Relaxed structures: Ba2TlPCl2

A uniaxial stress strained Ba2TlPCl2 along [1-100]. Positive strain is tensile. Indices refer to the conventional cell of the ordered crystal (P-6m2). The atoms and the rest of the lattice relaxed, so that the only stress is the imposed one.

Ba2TlPCl2 (P-6m2), relaxed in LDA (VASP):
{"group": "P-6m2", "cell": {"a": 4.382, "c": 11.481}, "sites": [["Ba", "2h", "1/3", "2/3", 0.1549], ["Cl", "2i", "2/3", "1/3", 0.3354], ["P", "1a", 0, 0, 0], ["Tl", "1d", "1/3", "2/3", 0.5]]}

Ba2TlPCl2 (P-6m2), relaxed in rev-vdW-DF2 (CP2K):
{"group": "P-6m2", "cell": {"a": 4.499, "c": 12.04}, "sites": [["Ba", "2h", "1/3", "2/3", 0.1528], ["Cl", "2i", "2/3", "1/3", 0.3335], ["P", "1a", 0, 0, 0], ["Tl", "1d", "1/3", "2/3", 0.5]]}

Ba2TlPCl2 (P-6m2), -0.75% uniaxial strain along [1-100], relaxed in r2SCAN (VASP):
{"group": "Amm2", "cell": {"a": 11.951, "b": 4.514, "c": 7.732}, "sites": [["Ba", "4c", 0.1509, 0, 0.3329], ["Cl", "4c", 0.3338, 0, 0.6676], ["P", "2a", 0, 0, 0.9982], ["Tl", "2b", 0.5, 0, 0.334]]}

Ba2TlPCl2 (P-6m2), -0.75% uniaxial strain along [1-100], relaxed in PBEsol (GPAW):
{"group": "Amm2", "cell": {"a": 11.777, "b": 4.457, "c": 7.634}, "sites": [["Ba", "4c", 0.1531, 0, 0.3329], ["Cl", "4c", 0.335, 0, 0.6676], ["P", "2a", 0, 0, 0.9981], ["Tl", "2b", 0.5, 0, 0.3341]]}

Ba2TlPCl2 (P-6m2), -0.75% uniaxial strain along [1-100], relaxed in rev-vdW-DF2 (CP2K):
{"group": "Amm2", "cell": {"a": 12.057, "b": 4.513, "c": 7.733}, "sites": [["Ba", "4c", 0.1527, 0, 0.3329], ["Cl", "4c", 0.3334, 0, 0.6678], ["P", "2a", 0, 0, 0.9982], ["Tl", "2b", 0.5, 0, 0.3336]]}

Ba2TlPCl2 (P-6m2), -1.5% uniaxial strain along [1-100], relaxed in r2SCAN (VASP):
{"group": "Amm2", "cell": {"a": 11.966, "b": 4.53, "c": 7.674}, "sites": [["Ba", "4c", 0.1509, 0, 0.3326], ["Cl", "4c", 0.3336, 0, 0.6686], ["P", "2a", 0, 0, 0.9963], ["Tl", "2b", 0.5, 0, 0.3346]]}

Ba2TlPCl2 (P-6m2), -1.5% uniaxial strain along [1-100], relaxed in PBEsol (GPAW):
{"group": "Amm2", "cell": {"a": 11.792, "b": 4.474, "c": 7.577}, "sites": [["Ba", "4c", 0.153, 0, 0.3324], ["Cl", "4c", 0.335, 0, 0.6687], ["P", "2a", 0, 0, 0.996], ["Tl", "2b", 0.5, 0, 0.335]]}

Ba2TlPCl2 (P-6m2), -1.5% uniaxial strain along [1-100], relaxed in rev-vdW-DF2 (CP2K):
{"group": "Amm2", "cell": {"a": 12.073, "b": 4.529, "c": 7.674}, "sites": [["Ba", "4c", 0.1526, 0, 0.3325], ["Cl", "4c", 0.3334, 0, 0.669], ["P", "2a", 0, 0, 0.9963], ["Tl", "2b", 0.5, 0, 0.3341]]}

Ba2TlPCl2 (P-6m2), -2.25% uniaxial strain along [1-100], relaxed in r2SCAN (VASP):
{"group": "Amm2", "cell": {"a": 11.98, "b": 4.547, "c": 7.615}, "sites": [["Ba", "4c", 0.1508, 0, 0.3322], ["Cl", "4c", 0.3336, 0, 0.6697], ["P", "2a", 0, 0, 0.9943], ["Tl", "2b", 0.5, 0, 0.3352]]}

Ba2TlPCl2 (P-6m2), -2.25% uniaxial strain along [1-100], relaxed in PBEsol (GPAW):
{"group": "Amm2", "cell": {"a": 11.807, "b": 4.491, "c": 7.519}, "sites": [["Ba", "4c", 0.1529, 0, 0.332], ["Cl", "4c", 0.3349, 0, 0.6699], ["P", "2a", 0, 0, 0.9938], ["Tl", "2b", 0.5, 0, 0.3357]]}

Ba2TlPCl2 (P-6m2), -2.25% uniaxial strain along [1-100], relaxed in LDA (VASP):
{"group": "Amm2", "cell": {"a": 11.534, "b": 4.433, "c": 7.419}, "sites": [["Ba", "4c", 0.1546, 0, 0.3319], ["Cl", "4c", 0.3352, 0, 0.6704], ["P", "2a", 0, 0, 0.9935], ["Tl", "2b", 0.5, 0, 0.3351]]}

Ba2TlPCl2 (P-6m2), -2.25% uniaxial strain along [1-100], relaxed in rev-vdW-DF2 (CP2K):
{"group": "Amm2", "cell": {"a": 12.087, "b": 4.546, "c": 7.616}, "sites": [["Ba", "4c", 0.1525, 0, 0.332], ["Cl", "4c", 0.3333, 0, 0.6702], ["P", "2a", 0, 0, 0.9943], ["Tl", "2b", 0.5, 0, 0.3347]]}

Ba2TlPCl2 (P-6m2), -2.25% uniaxial strain along [1-100], other dimensions held, relaxed in r2SCAN (VASP):
{"group": "Amm2", "cell": {"a": 11.934, "b": 4.498, "c": 7.615}, "sites": [["Ba", "4c", 0.1513, 0, 0.3325], ["Cl", "4c", 0.3339, 0, 0.6689], ["P", "2a", 0, 0, 0.996], ["Tl", "2b", 0.5, 0, 0.3345]]}

Ba2TlPCl2 (P-6m2), -2.25% uniaxial strain along [1-100], other dimensions held, relaxed in PBEsol (GPAW):
{"group": "Amm2", "cell": {"a": 11.76, "b": 4.441, "c": 7.519}, "sites": [["Ba", "4c", 0.1534, 0, 0.3324], ["Cl", "4c", 0.3352, 0, 0.669], ["P", "2a", 0, 0, 0.9958], ["Tl", "2b", 0.5, 0, 0.3347]]}

Ba2TlPCl2 (P-6m2), -2.25% uniaxial strain along [1-100], other dimensions held, relaxed in rev-vdW-DF2 (CP2K):
{"group": "Amm2", "cell": {"a": 12.04, "b": 4.498, "c": 7.616}, "sites": [["Ba", "4c", 0.153, 0, 0.3324], ["Cl", "4c", 0.3337, 0, 0.6692], ["P", "2a", 0, 0, 0.996], ["Tl", "2b", 0.5, 0, 0.334]]}
